Relaxed point defects in KCuPdS5 (P21/m)

Each is one defect in a periodic cell, named by the atoms that it adds and removes. Nearby atoms may have rearranged, and its site needn't be the most stable one. Unless it was free, the lattice is the bulk crystal's, which may come from another functional.

K in place of one Cu atom (Cu7K9Pd8S40, charge +1, atomic moments summing to 0.8 μB), loosely relaxed in r2SCAN+rVV10:
64
Lattice="-4.1578 6.751 -8.2556 -4.1578 -6.751 -8.2556 -11.9673 0 -0.124" pbc="T T T"
Pd -14.339 -0.004 -16.536
S -9.93 0.097 -14.862
S -15.915 0.105 -14.787
S -13.644 -1.747 -13.396
S -7.537 -1.616 -13.31
K -13.723 1.691 -12.958
K -7.74 1.688 -12.762
K -10.717 -1.755 -12.12
K -16.636 -1.696 -12.042
S -16.671 1.694 -11.618
S -10.851 1.691 -11.628
S -8.742 -0.217 -10.251
S -14.455 -0.149 -10.152
S -14.447 3.518 -10.15
S -8.74 3.585 -10.242
S -14.49 -3.284 -10.116
S -8.592 -3.335 -10.051
S -7.36 -1.667 -9.793
S -7.362 5.04 -9.788
S -13.153 -1.728 -9.735
S -13.145 5.105 -9.742
S -11.281 1.693 -9.648
S -5.227 -5.06 -9.546
S -5.123 1.699 -9.516
S -11.307 -5.074 -9.41
Cu -13.537 1.683 -9.27
Cu -7.5 -5.063 -9.223
Cu -13.581 -5.063 -9.11
Pd -16.108 -3.389 -8.408
Pd -10.285 -0.063 -8.444
Pd -15.981 0.032 -8.401
Pd -15.983 3.369 -8.409
Pd -10.285 3.445 -8.441
Pd -10.168 -3.386 -8.289
K -7.799 1.682 -8.232
Cu -12.725 -1.718 -7.478
Cu -6.867 -1.734 -7.534
Cu -12.722 5.089 -7.495
Cu -6.872 5.108 -7.528
S -14.984 -1.738 -7.16
S -14.979 5.128 -7.167
S -9.111 -1.647 -7.142
S -9.108 5.02 -7.136
S -7.078 -5.068 -6.995
S -13.106 1.69 -7.033
S -13.069 -5.065 -6.894
S -5.671 -0.049 -6.656
S -5.781 -3.468 -6.606
S -11.785 0.12 -6.64
S -11.784 3.26 -6.637
S -5.654 3.45 -6.644
S -11.746 -3.482 -6.54
S -6.377 1.702 -5.779
S -9.493 -1.622 -5.148
S -3.389 -1.78 -5.044
K -9.644 1.692 -4.631
K -3.509 1.656 -4.541
K -6.555 -1.631 -3.869
K -12.484 -1.692 -3.786
S -12.591 1.685 -3.393
S -6.771 1.679 -3.152
S -10.326 -0.094 -1.871
S -4.444 -0.048 -1.79
Pd -11.946 0.021 -0.165

K in place of one Pd atom (Cu8K9Pd7S40, charge +1, atomic moments summing to 1.5 μB), relaxed in r2SCAN+rVV10:
64
Lattice="-4.1578 6.751 -8.2556 -4.1578 -6.751 -8.2556 -11.9673 0 -0.124" pbc="T T T"
S -15.917 0.119 -14.867
S -10.377 0.125 -14.446
S -13.725 -1.696 -13.33
S -7.729 -1.629 -13.196
K -13.731 1.697 -12.903
K -7.813 1.776 -12.799
K -16.677 -1.672 -12.034
K -10.812 -1.713 -11.907
S -16.789 1.673 -11.625
S -10.82 1.67 -11.508
S -14.431 -3.272 -10.102
S -8.614 -3.216 -10.065
S -14.496 -0.106 -10.084
S -8.561 -0.096 -10.068
S -14.516 3.471 -10.036
S -8.497 3.494 -10.008
S -5.464 -4.435 -9.844
S -13.168 -1.657 -9.679
S -7.255 -1.666 -9.676
S -13.083 4.936 -9.675
S -11.154 -5.054 -9.581
S -7.191 5.077 -9.585
S -11.226 1.702 -9.527
S -5.254 1.678 -9.521
Cu -13.405 -5.078 -9.32
Cu -7.558 -5.026 -9.208
Cu -13.499 1.678 -9.2
Cu -7.531 1.668 -9.185
Pd -16.121 -3.267 -8.461
Pd -16.122 0.005 -8.377
Pd -10.133 -6.749 -8.319
Pd -10.155 -3.363 -8.325
Pd -10.143 0.001 -8.32
Pd -10.131 3.368 -8.306
Pd -4.145 3.273 -8.18
Cu -12.732 -1.66 -7.452
Cu -6.781 -1.679 -7.437
Cu -12.715 5.037 -7.429
Cu -6.871 5.074 -7.315
S -13.084 -5.079 -7.052
S -15.009 -1.671 -7.121
S -9.057 -1.696 -7.109
S -9.121 5.055 -7.053
S -7.174 -4.944 -6.971
S -13.035 1.674 -6.962
S -7.094 1.66 -6.957
S -14.849 4.569 -6.864
S -11.784 -3.492 -6.624
S -5.749 -3.47 -6.609
S -11.721 0.111 -6.564
S -11.683 3.228 -6.568
S -5.779 0.101 -6.548
S -5.833 3.274 -6.532
S -9.458 -1.66 -5.127
S -3.483 -1.673 -5.018
K -9.465 1.719 -4.729
K -3.589 1.665 -4.594
K -12.462 -1.789 -3.846
K -6.54 -1.689 -3.739
S -12.522 1.581 -3.423
S -6.549 1.699 -3.304
S -9.879 -0.13 -2.195
S -4.347 -0.111 -1.768
K -0.057 0.025 -0.079

K in place of one Pd atom (Cu8K9Pd7S40, charge -1), loosely relaxed in r2SCAN+rVV10:
64
Lattice="-4.1578 6.751 -8.2556 -4.1578 -6.751 -8.2556 -11.9673 0 -0.124" pbc="T T T"
S -15.922 0.075 -14.861
S -10.283 0.112 -14.495
S -13.713 -1.718 -13.308
S -7.691 -1.767 -13.168
K -7.815 1.599 -12.86
K -13.736 1.669 -12.889
K -16.706 -1.773 -12.05
K -10.761 -1.676 -11.944
S -16.784 1.629 -11.627
S -10.815 1.691 -11.514
S -14.442 -3.319 -10.079
S -8.645 -3.193 -10.07
S -14.494 -0.149 -10.086
S -8.605 -0.068 -10.023
S -14.491 3.464 -10.047
S -8.511 3.474 -9.999
S -5.532 -4.22 -9.949
S -13.164 -1.702 -9.666
S -7.28 -1.636 -9.695
S -13.03 4.904 -9.673
S -11.163 -5.07 -9.566
S -7.212 5.053 -9.561
S -11.244 1.692 -9.529
S -5.22 1.655 -9.502
Cu -13.429 -5.12 -9.285
Cu -7.572 -5.002 -9.204
Cu -13.526 1.648 -9.204
Cu -7.494 1.675 -9.193
Pd -16.124 -3.288 -8.437
Pd -16.108 -0.031 -8.367
Pd -10.162 -3.369 -8.319
Pd -10.172 0.002 -8.289
Pd -16.098 3.325 -8.337
Pd -10.152 3.354 -8.297
Pd -10.134 6.737 -8.303
Cu -6.767 -1.682 -7.458
Cu -12.76 -1.719 -7.422
Cu -12.78 5.011 -7.385
Cu -6.862 5.038 -7.272
S -15.027 -1.704 -7.083
S -9.056 -1.697 -7.105
S -13.082 -5.113 -7.03
S -7.181 -4.98 -6.959
S -13.069 1.666 -6.97
S -15.008 4.948 -7.031
S -9.116 5.028 -7.037
S -7.072 1.67 -6.944
S -11.772 -3.529 -6.602
S -5.77 -3.484 -6.602
S -11.771 0.08 -6.553
S -11.73 3.214 -6.574
S -5.768 0.093 -6.542
S -5.768 3.258 -6.522
S -9.458 -1.675 -5.116
S -3.479 -1.717 -4.965
K -9.51 1.696 -4.713
K -3.539 1.696 -4.56
K -12.453 -1.824 -3.859
K -6.519 -1.691 -3.756
S -12.502 1.512 -3.404
S -6.563 1.693 -3.295
S -9.862 -0.17 -2.168
S -4.335 -0.103 -1.743
K -0.405 0.005 -0.521

K in place of one S atom (Cu8K9Pd8S39, charge +1), loosely relaxed in r2SCAN+rVV10:
64
Lattice="-4.1578 6.751 -8.2556 -4.1578 -6.751 -8.2556 -11.9673 0 -0.124" pbc="T T T"
Pd -8.307 0.017 -16.469
S -15.894 0.11 -14.862
S -9.974 0.139 -14.81
S -13.678 -1.673 -13.329
S -7.585 -1.541 -13.17
K -13.64 1.734 -12.973
K -8.127 1.874 -12.92
K -17.333 0.572 -12.199
K -16.636 -2.4 -12.061
K -10.699 -1.656 -11.976
S -10.859 1.7 -11.557
S -14.467 -3.326 -10.094
S -14.577 -0.093 -10.117
S -8.538 -3.239 -10.04
S -8.483 -0.041 -10.019
S -14.526 3.466 -10.014
S -8.504 3.471 -10.01
S -13.239 -1.674 -9.751
S -13.184 5.04 -9.66
S -11.191 -5.061 -9.558
S -7.211 -1.659 -9.646
S -11.219 1.689 -9.559
S -7.217 5.068 -9.63
S -5.238 -5.129 -9.532
S -5.047 1.809 -9.48
Cu -13.461 -5.109 -9.261
Cu -7.524 -5.056 -9.252
Cu -7.305 1.715 -9.284
Cu -13.494 1.658 -9.243
Pd -16.131 -3.394 -8.443
Pd -10.128 -6.75 -8.317
Pd -10.142 -3.366 -8.306
Pd -10.137 0.01 -8.323
Pd -10.14 3.372 -8.322
Pd -4.157 0.013 -8.226
Pd -4.131 3.463 -8.133
Cu -12.795 -1.687 -7.498
Cu -6.813 -1.623 -7.396
Cu -12.761 5.052 -7.407
Cu -6.801 5.078 -7.375
S -15.081 -1.711 -7.161
S -9.076 -1.669 -7.074
S -15.026 5.137 -7.053
S -9.077 5.057 -7.063
S -13.081 -5.066 -7
S -7.119 -5.039 -7.002
S -13.074 1.66 -7.001
S -7.078 1.73 -6.92
S -11.786 -3.468 -6.594
S -5.821 -3.445 -6.639
S -11.763 0.085 -6.615
S -11.749 3.235 -6.626
S -5.779 0.141 -6.537
S -5.784 3.313 -6.482
S -9.487 -1.694 -5.081
S -3.475 -1.728 -5.032
K -9.554 1.636 -4.671
K -3.631 1.659 -4.594
K -12.483 -1.714 -3.764
K -6.54 -1.666 -3.736
S -12.628 1.415 -3.386
S -6.635 1.705 -3.291
S -10.34 -0.142 -1.806
S -4.382 -0.12 -1.79

K in place of one S atom (Cu8K9Pd8S39, charge +3), loosely relaxed in r2SCAN+rVV10:
64
Lattice="-4.1578 6.751 -8.2556 -4.1578 -6.751 -8.2556 -11.9673 0 -0.124" pbc="T T T"
S -9.899 0.112 -14.826
S -15.591 -0.196 -14.607
S -14.185 -1.344 -13.556
S -7.646 -1.595 -13.317
K -13.679 1.668 -12.785
K -7.945 1.675 -12.558
K -10.659 -1.682 -12.005
K -16.867 -1.792 -11.875
S -16.764 1.67 -11.628
S -10.838 1.668 -11.524
S -14.499 -3.292 -10.162
Cu -13.221 -5.08 -10.136
S -14.503 -0.165 -10.126
S -14.506 3.495 -10.132
S -8.524 -3.277 -10.02
S -8.549 -0.091 -9.975
S -8.557 3.431 -9.981
S -13.174 -1.737 -9.735
S -13.172 5.065 -9.743
S -5.231 -5.084 -9.561
S -7.254 -1.674 -9.565
S -11.284 1.668 -9.554
S -7.259 5.015 -9.576
S -5.198 1.662 -9.505
Cu -13.579 1.666 -9.276
S -11.151 -5.08 -9.201
Cu -7.492 -5.082 -9.223
Cu -7.47 1.679 -9.132
Pd -16.134 -3.383 -8.452
Pd -16.077 -0.033 -8.386
Pd -16.087 3.376 -8.4
Pd -10.021 -3.315 -8.251
Pd -10.183 0.039 -8.295
Pd -10.181 3.294 -8.292
Pd -10.031 6.65 -8.255
Cu -12.716 -1.765 -7.486
Cu -12.717 5.08 -7.495
Cu -6.703 -1.698 -7.357
Cu -6.701 5.022 -7.378
S -15.013 -1.766 -7.166
S -15.014 5.099 -7.171
S -8.994 -1.552 -7.054
S -8.996 4.891 -7.055
K -13.835 -5.081 -6.957
S -7.083 -5.087 -6.967
S -13.176 1.666 -7.039
S -6.994 1.667 -6.893
S -5.738 -3.535 -6.568
S -11.869 0.116 -6.634
S -11.867 3.214 -6.633
S -5.68 0.091 -6.507
S -5.68 3.244 -6.51
S -11.426 -3.223 -6.346
S -10.021 -2.064 -5.299
S -3.496 -1.805 -5.06
K -9.717 1.672 -4.916
K -3.617 1.677 -4.546
K -6.504 -1.73 -3.741
K -12.708 -1.607 -3.624
S -12.626 1.677 -3.417
S -6.968 1.679 -3.025
S -10.336 -0.125 -1.907
S -4.371 -0.133 -1.766
Pd -11.973 -0.025 -0.194

K in place of one S atom (Cu8K9Pd8S39, charge -1), loosely relaxed in r2SCAN+rVV10:
64
Lattice="-4.1578 6.751 -8.2556 -4.1578 -6.751 -8.2556 -11.9673 0 -0.124" pbc="T T T"
Pd -14.233 -0.07 -16.477
S -15.859 -0.022 -14.838
S -9.907 0.092 -14.835
S -13.467 -1.844 -13.271
S -7.615 -1.603 -13.33
K -13.888 1.667 -13.029
K -8.113 1.683 -12.474
K -16.585 -1.66 -12.18
K -10.617 -1.739 -11.944
S -16.9 1.668 -11.651
S -10.996 1.677 -11.524
S -14.513 -3.28 -10.158
S -14.543 -0.109 -10.137
S -14.549 3.437 -10.149
S -8.512 -3.276 -9.998
S -8.542 -0.123 -9.952
S -8.542 3.455 -9.947
Cu -13.357 -5.1 -9.799
S -13.214 -1.679 -9.754
S -13.219 5.003 -9.762
S -5.236 -5.08 -9.566
S -7.19 -1.687 -9.641
S -7.188 5.017 -9.639
S -11.287 1.669 -9.508
S -5.279 1.668 -9.513
S -11.201 -5.083 -9.318
Cu -7.499 -5.082 -9.204
Cu -13.573 1.672 -9.192
Cu -7.547 1.666 -9.073
Pd -16.161 -3.354 -8.467
Pd -16.128 3.352 -8.407
Pd -10.173 -0.007 -8.264
Pd -4.168 -0.012 -8.277
Pd -10.176 3.351 -8.265
Pd -10.075 -3.344 -8.22
Cu -12.735 -1.742 -7.575
Cu -12.738 5.085 -7.588
Cu -6.757 -1.684 -7.387
Cu -6.756 5.018 -7.38
S -15.032 -1.708 -7.193
S -15.037 5.054 -7.201
S -7.067 -5.08 -6.957
S -9.014 -1.64 -7.02
S -13.11 1.668 -6.95
S -9.011 4.978 -7.018
S -7.041 1.673 -6.858
K -14.122 -5.091 -6.718
S -5.748 -3.501 -6.577
S -11.71 -3.404 -6.593
S -11.843 0.054 -6.598
S -11.85 3.291 -6.604
S -5.723 0.091 -6.511
S -5.712 3.249 -6.515
S -3.466 -1.787 -5.071
S -9.317 -1.575 -5.018
K -9.625 1.666 -4.807
K -3.662 1.669 -4.498
K -12.431 -1.763 -3.934
K -6.465 -1.663 -3.686
S -12.649 1.674 -3.426
S -6.751 1.674 -3.128
S -10.366 -0.154 -1.921
S -4.349 -0.143 -1.74
Pd -12.004 -0.056 -0.22

K in place of one S atom (Cu8K9Pd8S39, charge -3), loosely relaxed in r2SCAN+rVV10:
64
Lattice="-4.1578 6.751 -8.2556 -4.1578 -6.751 -8.2556 -11.9673 0 -0.124" pbc="T T T"
Pd -14.254 -0.082 -16.454
S -15.899 0.008 -14.806
S -9.944 0.079 -14.806
S -13.447 -1.838 -13.26
S -7.616 -1.627 -13.278
K -13.906 1.659 -12.999
K -8.07 1.68 -12.521
K -16.57 -1.673 -12.17
K -10.602 -1.732 -11.941
S -16.916 1.679 -11.674
S -10.986 1.661 -11.557
S -14.491 -3.26 -10.159
S -14.527 -0.112 -10.123
S -14.524 3.439 -10.127
S -8.495 -3.296 -9.982
S -8.515 -0.123 -9.99
S -8.529 3.457 -9.987
Cu -13.329 -5.08 -9.881
S -13.176 -1.673 -9.776
S -13.189 5.005 -9.759
S -7.164 -1.7 -9.662
S -7.177 5.027 -9.661
S -5.207 -5.091 -9.562
S -11.305 1.654 -9.537
S -5.304 1.675 -9.523
S -11.192 -5.083 -9.321
Cu -7.447 -5.096 -9.21
Cu -13.596 1.666 -9.149
Cu -7.561 1.669 -9.065
Pd -4.313 -3.231 -8.357
Pd -4.241 6.63 -8.353
Pd -10.143 0.006 -8.286
Pd -4.19 -0.024 -8.276
Pd -10.158 3.332 -8.279
Pd -4.178 3.356 -8.262
Pd -10.067 -3.341 -8.211
Cu -12.714 -1.749 -7.593
Cu -12.718 5.095 -7.582
Cu -6.71 -1.703 -7.441
Cu -6.728 5.01 -7.43
S -15.008 5.029 -7.153
S -14.993 -1.654 -7.126
S -8.986 -1.632 -7.037
S -8.993 4.979 -7.013
S -7.137 -5.109 -6.921
K -14.158 -5.015 -6.91
S -13.107 1.662 -6.927
S -7.075 1.669 -6.837
S -11.7 -3.399 -6.574
S -11.811 0.06 -6.617
S -11.845 3.291 -6.608
S -5.837 -3.514 -6.481
S -5.767 0.082 -6.482
S -5.747 3.242 -6.488
S -3.45 -1.765 -4.991
S -9.292 -1.566 -5.03
K -9.673 1.688 -4.802
K -3.685 1.638 -4.503
K -12.417 -1.747 -3.924
K -6.449 -1.697 -3.692
S -12.707 1.632 -3.465
S -6.76 1.667 -3.142
S -10.344 -0.151 -1.898
S -4.36 -0.135 -1.708

K in place of one S atom (Cu8K9Pd8S39, charge +2, atomic moments summing to 0.8 μB), loosely relaxed in r2SCAN+rVV10:
64
Lattice="-4.1578 6.751 -8.2556 -4.1578 -6.751 -8.2556 -11.9673 0 -0.124" pbc="T T T"
S -15.783 -0.024 -14.766
S -9.911 0.096 -14.832
S -13.628 -1.788 -13.309
S -7.645 -1.639 -13.329
K -13.74 1.431 -12.879
K -7.96 1.651 -12.557
K -16.7 -1.7 -12.052
K -10.679 -1.718 -11.992
S -16.786 1.655 -11.63
S -10.875 1.676 -11.53
S -14.531 3.48 -10.162
Cu -13.215 -5.073 -10.144
S -14.504 -3.281 -10.123
S -14.494 -0.16 -10.094
S -8.519 -3.292 -10.036
S -8.554 -0.105 -9.985
S -8.542 3.442 -9.967
S -13.211 5.054 -9.77
S -13.174 -1.734 -9.685
S -5.235 -5.064 -9.555
S -7.238 -1.685 -9.616
S -7.23 5.013 -9.595
S -5.222 1.65 -9.509
S -11.282 1.686 -9.549
Cu -13.572 1.685 -9.268
S -11.178 -5.073 -9.169
Cu -7.493 -5.081 -9.214
Cu -7.491 1.664 -9.13
Pd -16.096 -0.037 -8.384
Pd -16.106 3.352 -8.406
Pd -4.204 -3.351 -8.322
Pd -10.019 -3.295 -8.27
Pd -10.18 0.051 -8.296
Pd -10.175 3.333 -8.286
Pd -10.044 6.649 -8.198
Cu -12.755 5.168 -7.49
Cu -12.708 -1.748 -7.431
Cu -6.712 -1.699 -7.401
Cu -6.743 5.012 -7.363
S -15.048 5.072 -7.188
S -15.015 -1.743 -7.149
S -8.995 -1.553 -7.065
S -7.079 -5.087 -6.959
K -13.933 -4.956 -6.994
S -13.159 1.698 -7.03
S -9.01 4.936 -7.023
S -7.014 1.662 -6.896
S -11.88 3.305 -6.66
S -5.755 -3.521 -6.554
S -11.849 0.15 -6.618
S -5.704 0.083 -6.508
S -5.7 3.238 -6.52
S -11.41 -3.238 -6.336
S -9.964 -2.1 -5.292
S -3.497 -1.806 -5.042
K -9.693 1.762 -4.91
K -3.64 1.669 -4.537
K -6.502 -1.733 -3.716
K -12.689 -1.601 -3.651
S -12.632 1.704 -3.41
S -6.969 1.67 -3.005
S -10.348 -0.109 -1.908
S -4.368 -0.144 -1.732
Pd -11.991 -0.03 -0.202

K in place of one S atom (Cu8K9Pd8S39, charge -2, atomic moments summing to 0.8 μB), loosely relaxed in r2SCAN+rVV10:
64
Lattice="-4.1578 6.751 -8.2556 -4.1578 -6.751 -8.2556 -11.9673 0 -0.124" pbc="T T T"
Pd -14.254 -0.082 -16.445
S -15.889 -0.016 -14.804
S -9.911 0.09 -14.837
S -13.456 -1.841 -13.257
S -7.62 -1.625 -13.319
K -13.894 1.653 -13.011
K -8.08 1.69 -12.51
K -16.576 -1.68 -12.166
K -10.612 -1.736 -11.94
S -16.902 1.675 -11.652
S -10.986 1.661 -11.551
S -14.493 -3.265 -10.175
S -14.535 -0.118 -10.121
S -14.549 3.44 -10.135
S -8.508 -3.286 -9.99
S -8.523 -0.122 -9.987
S -8.535 3.457 -9.966
Cu -13.319 -5.08 -9.879
S -13.187 -1.675 -9.765
S -13.218 5.011 -9.753
S -7.178 -1.695 -9.662
S -5.255 -5.105 -9.576
S -7.191 5.03 -9.648
S -11.292 1.658 -9.533
S -5.285 1.666 -9.51
S -11.193 -5.081 -9.289
Cu -7.497 -5.093 -9.19
Cu -13.575 1.672 -9.186
Cu -7.554 1.665 -9.076
Pd -4.244 -3.311 -8.344
Pd -10.151 0.001 -8.285
Pd -4.184 -0.03 -8.272
Pd -10.171 3.339 -8.268
Pd -4.171 3.346 -8.274
Pd -10.065 -3.333 -8.206
Cu -12.721 -1.747 -7.583
Cu -12.747 5.091 -7.575
Cu -6.717 -1.697 -7.436
Cu -6.741 5.017 -7.407
S -15.045 5.048 -7.192
S -15.006 -1.68 -7.148
S -8.986 -1.623 -7.031
S -9.001 4.977 -7.007
S -7.099 -5.1 -6.923
S -13.111 1.663 -6.948
S -7.055 1.667 -6.856
K -14.118 -5.027 -6.837
S -11.685 -3.385 -6.562
S -11.821 0.064 -6.618
S -11.861 3.29 -6.604
S -5.803 -3.509 -6.512
S -5.744 0.082 -6.49
S -5.728 3.244 -6.51
S -3.457 -1.764 -5.017
S -9.294 -1.549 -5.028
K -9.655 1.693 -4.823
K -3.68 1.633 -4.49
K -12.424 -1.741 -3.928
K -6.454 -1.698 -3.687
S -12.678 1.628 -3.451
S -6.783 1.665 -3.112
S -10.355 -0.137 -1.918
S -4.379 -0.144 -1.711
Pd -12.006 -0.062 -0.221

Cu in place of one K atom (Cu9K7Pd8S40, charge -2), loosely relaxed in r2SCAN+rVV10:
64
Lattice="-4.1578 6.751 -8.2556 -4.1578 -6.751 -8.2556 -11.9673 0 -0.124" pbc="T T T"
Pd -20.235 0.006 -16.585
S -15.905 0.15 -14.917
S -9.854 0.11 -14.725
S -7.704 -1.875 -13.254
S -13.643 -1.627 -13.298
K -13.766 1.694 -12.915
S -6.601 1.615 -12.438
K -10.644 -1.724 -11.987
K -16.842 -1.186 -12.045
Cu -8.701 1.445 -11.944
S -10.814 1.676 -11.55
S -14.509 -3.233 -10.114
S -14.404 -0.068 -10.089
Cu -6.974 1.715 -10.132
S -14.4 3.462 -10.074
S -8.46 -3.282 -10.038
S -8.458 -0.071 -9.936
S -8.447 3.48 -9.934
S -16.805 1.709 -9.793
S -13.144 -1.706 -9.691
S -13.137 5.101 -9.677
S -11.185 -5.052 -9.62
S -7.164 -1.702 -9.612
S -7.177 5.095 -9.582
S -5.183 -5.055 -9.453
S -11.124 1.686 -9.485
Cu -13.487 -5.057 -9.333
Cu -13.39 1.692 -9.189
Cu -7.46 -5.054 -9.119
Pd -16.027 0.005 -8.391
Pd -16.023 3.389 -8.374
Pd -10.097 -6.719 -8.33
Pd -16.069 -3.363 -8.339
Pd -10.091 -3.377 -8.342
Pd -10.095 -0.029 -8.252
Pd -10.079 3.405 -8.256
Cu -12.761 -1.663 -7.423
Cu -6.711 -1.723 -7.375
Cu -12.767 5.066 -7.401
Cu -6.744 5.106 -7.342
S -13.049 -5.039 -7.112
S -15.027 -1.654 -7.097
S -7.067 1.694 -7.143
S -15.033 5.055 -7.08
S -9.005 -1.727 -7.037
S -9.034 5.116 -7.033
S -6.997 -5.05 -6.86
S -13.037 1.7 -6.939
S -11.736 -3.491 -6.673
S -5.768 0.155 -6.635
S -5.776 3.238 -6.627
S -5.679 -3.473 -6.471
S -11.746 0.099 -6.518
S -11.732 3.295 -6.54
S -9.467 -1.749 -5.047
S -3.535 -1.493 -5.013
K -9.56 1.67 -4.661
K -3.58 1.692 -4.619
K -12.729 -2.294 -3.776
K -6.461 -1.699 -3.735
S -6.598 1.677 -3.36
S -12.604 1.698 -3.315
S -10.355 -0.136 -1.847
S -4.31 -0.077 -1.773

Cu in place of one K atom (Cu9K7Pd8S40, charge -1, atomic moments summing to 0.8 μB), loosely relaxed in r2SCAN+rVV10:
64
Lattice="-4.1578 6.751 -8.2556 -4.1578 -6.751 -8.2556 -11.9673 0 -0.124" pbc="T T T"
Pd -20.247 0.007 -16.604
S -15.918 0.14 -14.877
S -9.858 0.118 -14.735
S -7.708 -1.846 -13.273
S -13.643 -1.641 -13.314
K -13.758 1.686 -12.905
S -6.496 1.646 -12.202
K -10.66 -1.726 -12.013
K -16.796 -1.359 -12.038
Cu -8.627 1.457 -11.884
S -10.768 1.674 -11.55
S -14.504 -3.239 -10.11
S -14.38 -0.091 -10.088
S -14.384 3.483 -10.078
S -8.501 -3.293 -10.029
S -8.488 -0.106 -9.959
S -8.477 3.508 -9.963
Cu -6.959 1.709 -9.86
S -16.734 1.704 -9.824
S -13.125 -1.726 -9.688
S -13.132 5.122 -9.681
S -11.206 -5.058 -9.599
S -7.195 -1.723 -9.617
S -7.198 5.113 -9.608
S -5.2 -5.054 -9.468
S -11.117 1.683 -9.498
Cu -13.495 -5.054 -9.292
Cu -13.377 1.696 -9.222
Cu -7.471 -5.057 -9.123
Pd -16.078 -3.368 -8.35
Pd -16.012 -0.002 -8.406
Pd -16.011 3.393 -8.39
Pd -10.128 -6.726 -8.318
Pd -10.121 -3.39 -8.323
Pd -10.096 -0.035 -8.259
Pd -10.084 3.407 -8.27
Cu -12.761 -1.68 -7.42
Cu -6.735 -1.743 -7.379
Cu -12.769 5.073 -7.411
Cu -6.744 5.121 -7.372
S -7.046 1.691 -7.286
S -13.075 -5.052 -7.056
S -15.032 -1.661 -7.111
S -15.04 5.062 -7.1
S -9.026 -1.736 -7.04
S -13.033 1.697 -6.961
S -9.038 5.115 -7.045
S -7.009 -5.049 -6.862
S -5.777 0.143 -6.695
S -5.782 3.243 -6.687
S -11.753 -3.498 -6.627
S -11.732 3.291 -6.567
S -5.683 -3.479 -6.478
S -11.741 0.099 -6.546
S -9.473 -1.741 -5.052
S -3.536 -1.514 -5.027
K -9.566 1.68 -4.665
K -3.604 1.695 -4.639
K -12.647 -2.073 -3.775
K -6.479 -1.683 -3.754
S -12.619 1.699 -3.332
S -6.615 1.685 -3.337
S -10.354 -0.121 -1.852
S -4.348 -0.07 -1.768

Cu in place of one S atom (Cu9K8Pd8S39, charge +1), loosely relaxed in r2SCAN+rVV10:
64
Lattice="-4.1578 6.751 -8.2556 -4.1578 -6.751 -8.2556 -11.9673 0 -0.124" pbc="T T T"
Pd -14.305 0.004 -16.565
S -15.919 0.109 -14.832
S -9.926 0.104 -14.847
S -13.633 -1.689 -13.368
S -7.614 -1.663 -13.32
K -13.718 1.692 -12.933
K -7.764 1.707 -12.868
K -16.629 -1.83 -12.089
K -10.685 -1.73 -12.078
S -10.774 1.658 -11.581
S -14.429 -0.114 -10.167
S -8.608 -3.351 -10.07
S -14.477 -3.282 -10.13
S -8.493 -0.167 -10.096
S -16.714 1.782 -10.054
S -14.399 3.501 -10.115
S -8.59 3.515 -10.127
S -7.202 -1.828 -9.688
S -13.145 -1.72 -9.747
Cu -6.398 0.478 -9.747
S -7.243 5.047 -9.681
S -13.129 5.109 -9.723
S -11.23 -5.085 -9.563
S -11.19 1.668 -9.592
S -5.224 -5.068 -9.543
Cu -13.446 1.676 -9.267
Cu -13.502 -5.064 -9.229
Cu -7.505 -5.077 -9.235
Cu -8.098 1.824 -8.783
Pd -16.06 0.02 -8.482
Pd -16.105 -3.371 -8.43
Pd -16.056 3.388 -8.427
Pd -10.186 3.412 -8.356
Pd -10.168 -3.388 -8.327
Pd -10.101 -0.007 -8.339
Cu -12.744 -1.693 -7.499
Cu -12.746 5.069 -7.471
Cu -6.775 -1.698 -7.437
Cu -6.784 5.057 -7.435
S -15.03 -1.67 -7.21
S -15.026 5.072 -7.182
S -9.049 -1.715 -7.094
S -9.064 5.064 -7.099
S -13.075 -5.067 -6.986
S -7.07 -5.061 -6.985
S -13.047 1.662 -7.028
S -7.03 1.713 -6.885
S -5.707 0.098 -6.653
S -11.771 -3.481 -6.584
S -5.75 -3.491 -6.587
S -11.724 0.096 -6.635
S -11.759 3.261 -6.621
S -5.696 3.296 -6.617
S -9.476 -1.692 -5.109
S -3.471 -1.688 -5.096
K -9.574 1.687 -4.66
K -3.602 1.675 -4.611
K -6.528 -1.651 -3.824
K -12.496 -1.622 -3.793
S -12.611 1.665 -3.402
S -6.655 1.675 -3.298
S -10.32 -0.101 -1.869
S -4.388 -0.115 -1.787
Pd -11.953 -0.001 -0.166
